Relaxed point defects in Ge8Se7S (P-1)

Each is one defect in a periodic cell, named by the atoms that it adds and removes. Nearby atoms may have rearranged, and its site needn't be the most stable one. Unless it was free, the lattice is the bulk crystal's, which may come from another functional.

Co in place of one Ge atom (CoGe47S6Se42, charge -3), loosely relaxed in r2SCAN+rVV10:
96
Lattice="-0.8652 -5.871 10.9001 -1.4199 9.7023 10.9133 -12.9296 -7.7622 0.0018" pbc="T T T"
Ge -4.353 -2.025 1.229
Ge -10.82 -5.806 1.256
Ge -1.039 0.025 1.3
Se -10.469 -6.346 3.792
Se -7.201 -4.474 3.777
Se -4.026 -2.522 3.771
Se -0.786 -0.545 3.823
Ge -10.193 -3.07 3.906
Ge -7.042 -1.18 3.917
Ge -0.563 2.786 4.003
Ge -3.862 0.882 4.054
Ge -7.951 -6.799 4.186
Ge -8.101 -2.894 6.709
Ge -12.23 -10.679 6.847
Ge -9.05 -8.713 6.758
Ge -5.82 -6.828 6.844
Ge -11.389 -4.756 6.812
Ge -1.736 1.059 6.809
Ge -4.98 -0.859 6.865
Se -12.162 -7.211 7.024
Se -8.877 -5.306 7.049
Se -11.212 -1.439 7.02
Se -1.492 4.389 7.016
Se -5.62 -3.336 7.075
Se -2.479 -1.378 7.058
Se -7.995 0.573 7.076
Se -4.8 2.488 7.053
S -9.489 -8.02 9.185
S -13.98 -0.491 9.234
S -5.255 -0.377 9.228
Se -12.63 -10.118 9.298
Se -6.132 -6.233 9.299
Se -11.676 -4.312 9.286
Se -2.867 -4.338 9.314
Se -8.429 -2.364 9.251
Se -2.035 1.514 9.302
Se -10.743 1.369 9.395
Se -7.535 3.402 9.433
Se -4.191 5.278 9.373
Ge -11.889 -7.659 9.521
Ge -10.919 -1.83 9.53
Ge -7.652 0.052 9.548
Ge -4.56 1.955 9.541
Ge -1.312 3.979 9.527
Ge -8.65 -5.737 9.552
Ge -5.367 -3.824 9.575
Ge -2.187 -1.89 9.55
Co -8.869 -9.103 10.838
Ge -13.912 -7.893 12.227
Ge -10.678 -5.862 12.225
Ge -7.563 -4.016 12.237
Ge -4.261 -2.04 12.239
Ge -9.791 -0.068 12.246
Se -10.884 -9.296 12.32
Se -7.692 -7.458 12.329
Ge -13.05 -2.046 12.274
Ge -6.581 1.952 12.306
Ge -3.482 3.785 12.271
Se -13.199 -5.442 12.512
Se -4.424 -5.43 12.457
S -1.174 -3.545 12.532
Se -6.763 -1.57 12.502
Se -12.316 0.394 12.524
Se -3.511 0.382 12.528
Se -2.627 6.21 12.52
S -9.946 -3.557 12.575
Se -9.09 2.348 12.595
S -5.822 4.225 12.662
Se -13.607 -8.42 14.704
Se -10.392 -6.473 14.687
Se -7.22 -4.529 14.721
Se -3.945 -2.565 14.718
Se -12.728 -2.561 14.77
Se -9.526 -0.646 14.755
Se -6.305 1.336 14.815
Se -3.073 3.284 14.773
Ge -10.221 -3.105 14.95
Ge -13.508 -4.986 15.013
Ge -7.028 -1.117 15.003
Ge -3.805 0.84 15.037
Ge -12.629 0.939 15.014
Ge -6.221 4.747 15.049
Ge -2.965 6.728 15.001
Ge -3.968 4.804 17.734
Ge -14.565 -6.792 17.755
Ge -11.373 -4.825 17.843
Ge -8.185 -2.818 17.85
Ge -4.883 -0.941 17.823
Se -14.393 -3.419 18.017
Se -4.724 2.386 18.03
Se -11.189 -1.352 18.242
Se -8.073 0.53 18.26
Ge -14.047 -4.083 20.512
Ge -4.306 1.76 20.522
Ge -10.775 -1.473 20.884
Ge -8.197 0.093 20.906

Co in place of one Ge atom (CoGe47S6Se42, charge -2, atomic moments summing to 1.2 μB), relaxed in r2SCAN+rVV10:
96
Lattice="-0.8652 -5.871 10.9001 -1.4199 9.7023 10.9133 -12.9296 -7.7622 0.0018" pbc="T T T"
Ge -4.35 -2.046 1.223
Ge -10.868 -5.798 1.315
Ge -1.063 0.03 1.311
Se -10.498 -6.338 3.825
Se -4.042 -2.508 3.779
Se -0.799 -0.538 3.826
Se -7.236 -4.436 3.899
Ge -10.254 -3.045 3.936
Ge -7.068 -1.187 3.863
Ge -3.878 0.869 4.047
Ge -0.598 2.802 4.026
Ge -7.982 -6.802 4.195
Ge -8.01 -3.067 6.477
Ge -12.249 -10.658 6.841
Ge -9.058 -8.629 6.829
Ge -11.347 -4.767 6.817
Ge -1.723 1.075 6.81
Ge -5.814 -6.824 6.869
Ge -4.958 -0.891 6.856
Se -4.751 2.464 7.048
Se -1.446 4.44 7.031
Se -12.159 -7.193 7.052
Se -8.86 -5.395 7.081
Se -5.556 -3.383 7.07
Se -2.453 -1.369 7.065
Se -11.206 -1.316 7.109
Se -7.986 0.555 7.079
S -9.513 -8.046 9.243
Se -8.386 -2.42 9.163
S -5.228 -0.421 9.225
Se -12.6 -10.132 9.302
Se -6.115 -6.256 9.326
Se -11.656 -4.302 9.295
Se -2.852 -4.34 9.316
S -13.951 -0.395 9.272
Se -2.009 1.535 9.311
Se -10.738 1.616 9.427
Se -7.483 3.346 9.358
Se -4.149 5.267 9.379
Ge -4.527 1.91 9.544
Ge -1.317 4.015 9.54
Ge -11.892 -7.663 9.551
Ge -8.628 -5.759 9.62
Ge -5.366 -3.837 9.587
Ge -10.829 -1.905 9.582
Ge -2.164 -1.9 9.563
Ge -7.623 -0.043 9.559
Co -8.896 -9.365 10.928
Ge -13.941 -7.882 12.238
Ge -10.704 -5.852 12.236
Ge -7.597 -3.985 12.208
Ge -4.274 -2.04 12.243
Ge -9.808 -0.012 12.242
Se -7.706 -7.503 12.282
Ge -13.069 -2.024 12.261
Ge -6.591 1.96 12.327
Ge -3.507 3.807 12.279
Se -10.956 -9.302 12.357
Se -13.22 -5.427 12.51
Se -4.443 -5.438 12.456
Se -6.781 -1.56 12.491
Se -12.333 0.419 12.52
Se -3.533 0.388 12.535
Se -2.648 6.225 12.527
S -9.974 -3.534 12.561
S -1.21 -3.54 12.558
Se -9.09 2.417 12.597
S -5.864 4.247 12.664
Se -13.647 -8.393 14.731
Se -10.416 -6.464 14.697
Se -7.233 -4.555 14.689
Se -3.975 -2.562 14.725
Se -9.542 -0.617 14.743
Se -12.739 -2.541 14.754
Se -6.32 1.339 14.824
Se -3.087 3.289 14.775
Ge -10.236 -3.075 14.934
Ge -13.52 -4.968 15.005
Ge -7.052 -1.106 14.995
Ge -3.818 0.848 15.043
Ge -12.646 0.935 15.01
Ge -2.98 6.739 15.011
Ge -6.213 4.765 15.063
Ge -8.104 -2.894 17.733
Ge -3.989 4.813 17.722
Ge -14.558 -6.713 17.796
Ge -11.335 -4.751 17.829
Ge -4.846 -0.941 17.819
Se -14.4 -3.395 18
Se -4.72 2.389 18.039
Se -11.157 -1.353 18.102
Se -8.081 0.532 18.268
Ge -14.13 -3.939 20.513
Ge -4.302 1.775 20.534
Ge -10.685 -1.748 20.586
Ge -8.119 -0.016 20.877

Co in place of one Ge atom (CoGe47S6Se42, charge +2, atomic moments summing to 2.8 μB), loosely relaxed in r2SCAN+rVV10:
96
Lattice="-0.8652 -5.871 10.9001 -1.4199 9.7023 10.9133 -12.9296 -7.7622 0.0018" pbc="T T T"
Ge -4.305 -1.932 1.247
Ge -10.907 -5.831 1.278
Ge -1.034 0.023 1.333
Se -7.274 -4.366 3.125
Se -4.03 -2.513 3.736
Se -10.472 -6.343 3.768
Se -0.761 -0.586 3.822
Ge -7.947 -6.672 3.932
Ge -10.303 -3 4.013
Ge -7.069 -1.071 4.028
Ge -3.85 0.906 4.108
Ge -0.602 2.812 4.062
Ge -12.258 -10.65 6.816
Ge -5.823 -6.765 6.775
Ge -11.348 -4.85 6.793
Ge -2.578 -4.821 6.766
Ge -8.153 -2.923 6.794
Ge -4.938 -0.89 6.829
Ge -1.623 1.003 6.82
Ge -9.055 -8.694 7.031
Se -12.058 -7.274 7.122
Se -8.876 -5.358 7.097
Se -5.66 -3.338 7.068
Se -11.266 -1.38 7.133
Se -2.444 -1.394 7.098
Se -7.999 0.519 7.076
Se -4.746 2.473 7.079
Se -1.55 4.451 7.115
S -14.053 -0.382 9.239
S -5.243 -0.407 9.206
Se -12.58 -10.182 9.316
Se -6.094 -6.278 9.295
Se -11.671 -4.333 9.3
Se -2.878 -4.328 9.278
Se -8.437 -2.398 9.288
Se -10.794 1.488 9.328
Se -1.971 1.478 9.313
Se -7.527 3.403 9.294
Se -4.304 5.388 9.337
S -9.328 -8.245 9.487
Ge -8.585 -5.853 9.645
Ge -5.369 -3.841 9.577
Ge -10.921 -1.917 9.623
Ge -2.14 -1.909 9.596
Ge -7.615 0.018 9.565
Ge -4.491 1.887 9.574
Ge -1.234 3.909 9.614
Ge -11.776 -7.778 9.66
Co -8.759 -9.232 11.759
Ge -13.079 -2.027 12.238
Ge -4.295 -2 12.228
Ge -9.835 -0.142 12.241
Ge -6.548 1.879 12.232
Ge -3.409 3.761 12.241
Ge -13.971 -7.855 12.25
Ge -10.701 -5.833 12.276
Ge -7.585 -3.946 12.267
Se -11.082 -9.263 12.406
Se -7.629 -7.21 12.409
Se -9.085 2.272 12.434
Se -13.214 -5.427 12.541
Se -4.39 -5.397 12.505
Se -6.778 -1.523 12.545
Se -12.326 0.386 12.525
Se -3.55 0.413 12.542
S -5.777 4.188 12.488
Se -2.637 6.203 12.5
S -1.207 -3.557 12.579
S -9.958 -3.546 12.635
Se -3.954 -2.552 14.719
Se -12.769 -2.539 14.734
Se -13.678 -8.38 14.752
Se -10.425 -6.432 14.756
Se -7.204 -4.48 14.752
Se -9.556 -0.584 14.751
Se -6.333 1.389 14.757
Se -3.103 3.303 14.75
Ge -6.323 4.792 14.769
Ge -13.546 -4.957 15.038
Ge -10.272 -3.029 15.004
Ge -7.067 -1.038 15.044
Ge -12.608 0.917 15.027
Ge -2.969 6.69 14.99
Ge -3.851 0.881 15.051
Ge -11.357 -4.843 17.722
Ge -8.102 -2.929 17.682
Ge -4.898 -0.958 17.73
Ge -14.617 -6.751 17.765
Se -14.442 -3.371 17.998
Se -4.745 2.46 18
Se -11.195 -1.427 18.091
Se -7.987 0.516 18.094
Ge -14.179 -3.966 20.5
Ge -4.355 1.938 20.499
Ge -10.869 -1.986 20.576
Ge -7.653 -0.056 20.574

Co in place of one Ge atom (CoGe47S6Se42, atomic moments summing to 2.8 μB), loosely relaxed in HSE06:
96
Lattice="-0.8652 -5.871 10.9001 -1.4199 9.7023 10.9133 -12.9296 -7.7622 0.0018" pbc="T T T"
Ge -10.88 -5.83 1.335
Ge -7.563 -3.923 1.31
Ge -4.307 -1.96 1.294
Ge -1.056 0.071 1.319
Se -10.509 -6.336 3.824
Se -7.244 -4.413 3.798
Se -4.037 -2.478 3.779
Se -0.804 -0.502 3.809
Ge -0.617 2.844 4.032
Ge -11.249 -8.764 4.094
Ge -10.34 -2.947 4.08
Ge -1.552 -2.928 4.073
Ge -7.097 -1.005 4.064
Ge -3.875 0.933 4.054
Ge -12.243 -10.685 6.792
Ge -2.558 -4.859 6.77
Ge -11.368 -4.838 6.801
Ge -8.16 -2.869 6.835
Ge -1.669 1.031 6.825
Ge -9.055 -8.698 6.855
Se -5.686 -3.325 7.044
Se -2.443 -1.368 7.026
Se -12.11 -7.262 7.065
Se -8.877 -5.315 7.063
Se -11.23 -1.432 7.093
Se -7.927 0.466 7.126
Se -4.751 2.344 7.106
Se -1.509 4.397 7.104
Co -4.807 -1.107 7.344
S -9.356 -8.209 9.214
S -14.035 -0.414 9.218
Se -12.549 -10.197 9.283
Se -6.089 -6.338 9.271
Se -11.654 -4.363 9.307
Se -2.862 -4.357 9.266
Se -8.434 -2.415 9.335
Se -1.98 1.449 9.328
Se -10.769 1.457 9.29
Se -7.533 3.411 9.316
Se -4.295 5.344 9.286
S -5.29 -0.34 9.428
Ge -11.736 -7.777 9.546
Ge -8.611 -5.915 9.544
Ge -5.373 -3.901 9.525
Ge -2.104 -1.919 9.512
Ge -10.929 -1.929 9.585
Ge -4.495 1.929 9.627
Ge -1.223 3.875 9.603
Ge -7.671 0.017 9.651
Ge -13.988 -7.803 12.221
Ge -7.622 -3.917 12.229
Ge -13.1 -1.984 12.238
Ge -4.311 -1.981 12.219
Ge -9.867 -0.036 12.225
Ge -10.723 -5.794 12.251
Ge -6.605 1.984 12.267
Ge -3.479 3.849 12.256
Se -10.918 -9.287 12.484
Se -7.681 -7.359 12.475
Se -13.24 -5.375 12.514
Se -4.442 -5.389 12.471
Se -6.807 -1.502 12.516
Se -12.365 0.448 12.509
Se -3.556 0.441 12.534
Se -9.124 2.394 12.516
Se -2.665 6.267 12.5
S -9.997 -3.495 12.581
S -1.188 -3.504 12.565
S -5.858 4.278 12.586
Se -13.692 -8.343 14.705
Se -10.452 -6.384 14.741
Se -7.244 -4.436 14.71
Se -12.785 -2.499 14.724
Se -3.984 -2.524 14.713
Se -9.578 -0.563 14.718
Se -3.115 3.35 14.749
Se -6.348 1.402 14.752
Ge -10.287 -3.01 14.945
Ge -6.166 4.783 14.941
Ge -13.549 -4.911 15.006
Ge -7.093 -1.035 15.007
Ge -3.854 0.921 15.033
Ge -9.434 2.877 15.004
Ge -11.285 -4.903 17.696
Ge -8.088 -2.974 17.727
Ge -4.861 -1.07 17.696
Ge -7.212 2.892 17.694
Ge -14.592 -6.783 17.764
Se -14.416 -3.416 17.955
Se -11.182 -1.443 18.008
Se -7.982 0.483 17.993
Se -4.708 2.403 17.951
Ge -14.156 -3.989 20.442
Ge -4.35 1.897 20.436
Ge -10.904 -1.986 20.496
Ge -7.645 -0.025 20.475

Co in place of one Ge atom (CoGe47S6Se42, charge -1, atomic moments summing to 1.9 μB), relaxed in HSE06:
96
Lattice="-0.8652 -5.871 10.9001 -1.4199 9.7023 10.9133 -12.9296 -7.7622 0.0018" pbc="T T T"
Ge -10.879 -5.837 1.334
Ge -7.558 -3.921 1.306
Ge -4.301 -1.956 1.305
Ge -1.053 0.064 1.325
Se -10.502 -6.344 3.827
Se -7.242 -4.424 3.791
Se -4.034 -2.48 3.791
Se -0.799 -0.512 3.817
Ge -0.623 2.842 4.047
Ge -10.339 -2.945 4.098
Ge -1.552 -2.938 4.097
Ge -7.095 -1.015 4.103
Ge -3.865 0.929 4.089
Ge -12.265 -10.65 6.831
Ge -5.811 -6.784 6.812
Ge -11.367 -4.85 6.809
Ge -2.577 -4.829 6.788
Ge -8.108 -2.9 6.824
Ge -1.682 0.959 6.818
Ge -9.056 -8.698 6.861
Se -5.669 -3.406 6.989
Se -2.381 -1.435 6.987
Se -12.097 -7.27 7.071
Se -8.885 -5.335 7.059
Se -11.244 -1.414 7.084
Se -7.943 0.491 7.107
Se -4.76 2.411 7.109
Se -1.521 4.417 7.093
Co -4.75 -1.206 7.443
S -9.346 -8.215 9.221
S -14.044 -0.395 9.218
Se -12.54 -10.199 9.318
Se -6.099 -6.342 9.299
Se -11.668 -4.346 9.305
Se -2.877 -4.347 9.268
Se -8.413 -2.404 9.321
Se -1.999 1.439 9.316
Se -10.799 1.478 9.288
Se -7.541 3.425 9.314
Se -4.3 5.385 9.3
Ge -5.391 -3.848 9.433
Ge -2.146 -1.895 9.435
S -5.305 -0.323 9.427
Ge -8.608 -5.915 9.542
Ge -11.726 -7.786 9.552
Ge -10.907 -1.919 9.566
Ge -7.649 0.046 9.636
Ge -4.526 1.916 9.636
Ge -1.248 3.867 9.578
Ge -13.979 -7.82 12.213
Ge -7.602 -3.94 12.236
Ge -13.103 -1.989 12.225
Ge -4.309 -1.979 12.197
Ge -9.853 -0.039 12.212
Ge -6.595 1.978 12.248
Ge -3.486 3.854 12.238
Ge -10.717 -5.807 12.254
Se -10.916 -9.293 12.498
Se -7.679 -7.365 12.495
Se -13.237 -5.39 12.509
Se -4.431 -5.39 12.495
Se -6.804 -1.521 12.523
Se -12.356 0.439 12.511
Se -3.542 0.438 12.53
Se -9.116 2.392 12.514
Se -2.664 6.27 12.509
S -9.981 -3.51 12.584
S -1.186 -3.512 12.579
S -5.862 4.273 12.59
Se -13.69 -8.345 14.707
Se -10.451 -6.385 14.748
Se -7.238 -4.444 14.726
Se -12.78 -2.501 14.712
Se -3.985 -2.524 14.702
Se -9.573 -0.573 14.71
Se -6.339 1.394 14.74
Se -3.109 3.341 14.733
Ge -10.284 -3.019 14.945
Ge -13.545 -4.916 14.999
Ge -7.084 -1.04 15.005
Ge -12.663 0.929 15.008
Ge -3.847 0.911 15.025
Ge -9.427 2.864 15.004
Ge -6.162 4.782 14.958
Ge -11.295 -4.881 17.702
Ge -8.098 -2.951 17.719
Ge -4.885 -1.031 17.714
Ge -14.608 -6.767 17.765
Se -14.43 -3.388 17.95
Se -11.189 -1.441 17.994
Se -7.981 0.488 17.992
Se -4.724 2.431 17.955
Ge -14.177 -3.962 20.435
Ge -4.362 1.935 20.44
Ge -10.916 -1.966 20.478
Ge -7.66 -0.009 20.473

Co in place of one Ge atom (CoGe47S6Se42, charge +1), relaxed in HSE06:
96
Lattice="-0.8652 -5.871 10.9001 -1.4199 9.7023 10.9133 -12.9296 -7.7622 0.0018" pbc="T T T"
Ge -10.865 -5.856 1.343
Ge -7.553 -3.939 1.309
Ge -4.295 -1.982 1.262
Ge -1.038 0.041 1.339
Se -4.024 -2.496 3.741
Se -10.503 -6.35 3.836
Se -7.224 -4.41 3.803
Se -0.807 -0.546 3.825
Ge -7.066 -1.046 4.03
Ge -3.859 0.869 4.044
Ge -10.32 -2.97 4.067
Ge -0.593 2.807 4.051
Ge -12.289 -10.671 6.771
Ge -5.777 -6.785 6.757
Ge -11.376 -4.832 6.773
Ge -9.087 -8.651 6.851
Ge -8.187 -2.762 6.853
Ge -1.767 1.098 6.859
Se -12.182 -7.253 7.048
Se -8.856 -5.254 7.034
Se -5.645 -2.83 7.116
Se -11.213 -1.457 7.073
Se -2.897 -1.174 7.113
Se -1.492 4.384 7.09
Se -7.664 0.339 7.192
Se -4.75 2.121 7.2
Co -5.161 -0.526 7.3
Se -12.676 -10.126 9.23
S -9.384 -8.158 9.191
Se -6.094 -6.192 9.213
S -14.003 -0.456 9.206
Se -10.712 1.423 9.229
Se -11.662 -4.354 9.295
Se -2.901 -4.302 9.256
Se -7.542 3.408 9.258
Se -4.295 5.279 9.253
Se -8.457 -2.418 9.37
S -5.237 -0.415 9.437
Se -1.961 1.482 9.377
Ge -11.78 -7.736 9.523
Ge -8.628 -5.853 9.51
Ge -5.377 -3.759 9.535
Ge -2.23 -1.863 9.537
Ge -10.95 -1.921 9.598
Ge -1.217 3.915 9.612
Ge -7.613 -0.039 9.788
Ge -4.462 1.863 9.784
Ge -13.959 -7.842 12.233
Ge -10.709 -5.811 12.25
Ge -7.606 -3.949 12.221
Ge -13.074 -2.017 12.239
Ge -9.856 -0.033 12.236
Ge -4.27 -2.062 12.267
Ge -6.612 1.979 12.274
Ge -3.464 3.812 12.27
Se -7.664 -7.374 12.44
Se -10.913 -9.31 12.472
Se -13.229 -5.403 12.532
Se -4.422 -5.416 12.467
Se -6.768 -1.533 12.495
Se -12.355 0.428 12.5
Se -3.543 0.381 12.533
Se -9.121 2.403 12.517
Se -2.646 6.231 12.473
S -9.979 -3.509 12.571
S -1.177 -3.537 12.585
S -5.844 4.259 12.57
Se -13.681 -8.372 14.714
Se -10.424 -6.404 14.745
Se -7.222 -4.468 14.706
Se -12.772 -2.515 14.727
Se -9.568 -0.569 14.715
Se -3.972 -2.573 14.755
Se -6.347 1.397 14.754
Se -3.104 3.314 14.765
Ge -10.264 -3.023 14.929
Ge -6.149 4.774 14.921
Ge -13.528 -4.93 15.012
Ge -7.089 -1.043 14.983
Ge -12.659 0.917 15.005
Ge -3.863 0.895 15.024
Ge -9.424 2.877 15.016
Ge -2.97 6.729 14.952
Ge -14.596 -6.772 17.746
Ge -11.175 -5.014 17.667
Ge -8.029 -3.073 17.695
Ge -4.824 -1.175 17.69
Ge -3.975 4.827 17.689
Se -14.412 -3.423 17.961
Se -11.23 -1.403 17.987
Se -7.998 0.531 17.98
Se -4.698 2.383 17.96
Ge -14.111 -4.033 20.443
Ge -7.651 -0.04 20.446
Ge -4.329 1.839 20.445
Ge -10.905 -1.995 20.453

Sc in place of one Ge atom (Ge47S6ScSe42, charge +1), loosely relaxed in r2SCAN+rVV10:
96
Lattice="-0.8652 -5.871 10.9001 -1.4199 9.7023 10.9133 -12.9296 -7.7622 0.0018" pbc="T T T"
Ge -10.866 -5.85 1.329
Ge -7.542 -3.948 1.319
Ge -4.276 -2.009 1.337
Ge -1.034 0.046 1.339
Se -10.5 -6.344 3.834
Se -7.237 -4.41 3.819
Se -4.021 -2.48 3.829
Se -0.792 -0.513 3.833
Ge -10.308 -2.978 4.084
Ge -7.072 -0.97 4.055
Ge -3.913 0.917 4.06
Ge -0.575 2.802 4.053
Ge -12.276 -10.679 6.801
Ge -5.794 -6.787 6.797
Ge -11.376 -4.851 6.798
Ge -8.23 -2.88 6.824
Sc -5.137 -0.576 6.816
Ge -1.654 1.061 6.831
Ge -9.073 -8.678 6.869
Se -5.73 -3.203 7.011
Se -2.545 -1.299 7.013
Se -12.105 -7.279 7.07
Se -8.883 -5.338 7.053
Se -11.252 -1.431 7.095
Se -7.857 0.433 7.11
Se -4.745 2.3 7.116
Se -1.502 4.406 7.094
S -9.352 -8.208 9.236
S -14.024 -0.438 9.247
Se -12.615 -10.174 9.283
Se -6.097 -6.261 9.277
Se -11.672 -4.347 9.315
Se -2.904 -4.319 9.257
Se -8.453 -2.434 9.347
S -5.219 -0.446 9.31
Se -10.746 1.447 9.266
Se -1.943 1.454 9.349
Se -7.538 3.426 9.324
Se -4.297 5.315 9.269
Ge -8.624 -5.895 9.546
Ge -5.4 -3.795 9.479
Ge -2.189 -1.877 9.491
Ge -11.745 -7.776 9.567
Ge -10.953 -1.915 9.61
Ge -1.237 3.907 9.61
Ge -7.593 -0.042 9.674
Ge -4.454 1.837 9.677
Ge -13.953 -7.862 12.249
Ge -10.707 -5.806 12.249
Ge -7.637 -3.895 12.155
Ge -13.098 -2.005 12.235
Ge -9.85 -0.045 12.24
Ge -4.271 -2.056 12.263
Ge -6.595 1.993 12.272
Ge -3.486 3.843 12.273
Se -10.905 -9.303 12.478
Se -7.65 -7.38 12.505
Se -13.223 -5.417 12.533
Se -4.427 -5.422 12.516
Se -6.772 -1.502 12.488
Se -12.353 0.43 12.5
Se -3.534 0.375 12.535
Se -9.114 2.398 12.519
Se -2.669 6.255 12.517
S -10.007 -3.485 12.561
S -1.182 -3.519 12.572
S -5.858 4.292 12.614
Se -13.669 -8.37 14.738
Se -7.253 -4.406 14.672
Se -12.78 -2.508 14.732
Se -9.566 -0.562 14.731
Se -10.414 -6.399 14.77
Se -3.972 -2.574 14.773
Se -6.336 1.404 14.76
Se -3.1 3.321 14.764
Ge -10.277 -3.013 14.937
Ge -13.53 -4.929 15.018
Ge -7.077 -1.034 14.988
Ge -12.646 0.922 15.013
Ge -3.848 0.898 15.032
Ge -9.423 2.866 15.02
Ge -6.169 4.774 14.997
Ge -2.942 6.761 15.028
Ge -11.328 -4.932 17.665
Ge -8.086 -2.967 17.746
Ge -4.827 -1.048 17.664
Ge -3.979 4.828 17.684
Ge -14.618 -6.76 17.774
Se -14.414 -3.428 17.971
Se -11.202 -1.431 17.992
Se -7.99 0.504 17.99
Se -4.711 2.39 17.972
Ge -14.139 -4.005 20.473
Ge -10.919 -1.972 20.477
Ge -7.648 -0.01 20.474
Ge -4.347 1.873 20.467

Sc in place of one Ge atom (Ge47S6ScSe42, charge -1), relaxed in r2SCAN+rVV10:
96
Lattice="-0.8652 -5.871 10.9001 -1.4199 9.7023 10.9133 -12.9296 -7.7622 0.0018" pbc="T T T"
Ge -10.847 -5.89 1.314
Ge -4.294 -2.006 1.333
Ge -1.038 0.015 1.334
Ge -7.533 -3.969 1.411
Se -4.006 -2.498 3.827
Se -10.513 -6.357 3.852
Se -7.256 -4.381 3.935
Se -0.779 -0.551 3.851
Ge -10.288 -2.879 4.075
Ge -7.2 -0.993 4.093
Ge -3.855 0.889 4.111
Ge -0.561 2.771 4.051
Ge -8.033 -6.832 4.231
Sc -8.29 -2.645 6.443
Ge -11.432 -4.834 6.718
Ge -12.277 -10.656 6.805
Ge -5.815 -6.796 6.806
Ge -2.568 -4.842 6.802
Ge -1.668 0.978 6.809
Ge -9.091 -8.67 6.853
Se -8.959 -5.209 6.948
Ge -4.903 -0.864 6.874
Se -5.704 -3.267 6.985
Se -12.114 -7.305 7.053
Se -11.127 -1.515 7.104
Se -2.415 -1.432 7.103
Se -7.977 0.358 7.121
Se -4.74 2.433 7.06
Se -1.532 4.401 7.107
S -9.372 -8.129 9.223
Se -8.396 -2.471 9.203
S -13.994 -0.433 9.198
Se -12.539 -10.177 9.33
Se -6.165 -6.26 9.277
Se -11.672 -4.37 9.325
Se -2.921 -4.346 9.293
S -5.204 -0.454 9.269
Se -10.782 1.469 9.309
Se -1.984 1.46 9.314
Se -7.537 3.364 9.266
Se -4.315 5.346 9.336
Ge -11.747 -7.726 9.544
Ge -8.692 -5.782 9.485
Ge -5.445 -3.81 9.483
Ge -2.118 -1.933 9.61
Ge -4.512 1.87 9.585
Ge -1.235 3.908 9.623
Ge -10.856 -1.978 9.658
Ge -7.586 -0.095 9.694
Ge -10.76 -5.722 12.097
Ge -13.948 -7.837 12.217
Ge -7.627 -3.977 12.233
Ge -4.26 -2.07 12.245
Ge -13.082 -2.015 12.211
Ge -9.83 -0.047 12.251
Ge -6.614 1.975 12.279
Ge -3.499 3.813 12.269
Se -10.89 -9.318 12.535
Se -7.677 -7.387 12.54
Se -13.291 -5.359 12.483
Se -4.429 -5.434 12.504
S -9.982 -3.454 12.547
Se -6.771 -1.565 12.507
Se -12.341 0.434 12.51
Se -3.519 0.366 12.533
Se -2.659 6.235 12.496
S -1.167 -3.547 12.561
Se -9.111 2.401 12.581
S -5.881 4.278 12.634
Se -10.507 -6.295 14.691
Se -3.947 -2.553 14.744
Se -12.774 -2.524 14.741
Se -13.629 -8.397 14.76
Se -7.249 -4.485 14.775
Se -9.551 -0.564 14.75
Se -6.329 1.362 14.78
Se -3.117 3.322 14.769
Ge -13.522 -4.939 14.993
Ge -10.281 -3.034 14.977
Ge -7.076 -1.066 15.027
Ge -12.626 0.892 15.025
Ge -3.839 0.883 15.038
Ge -6.15 4.768 15.03
Ge -2.922 6.714 15.008
Ge -8.094 -3.029 17.64
Ge -14.557 -6.832 17.707
Ge -11.316 -4.919 17.693
Ge -4.895 -0.981 17.736
Se -14.424 -3.406 17.973
Se -11.201 -1.429 17.984
Se -7.997 0.487 18.006
Se -4.728 2.414 17.988
Ge -14.162 -3.982 20.458
Ge -10.9 -1.972 20.482
Ge -7.687 -0.054 20.495
Ge -4.311 1.896 20.48
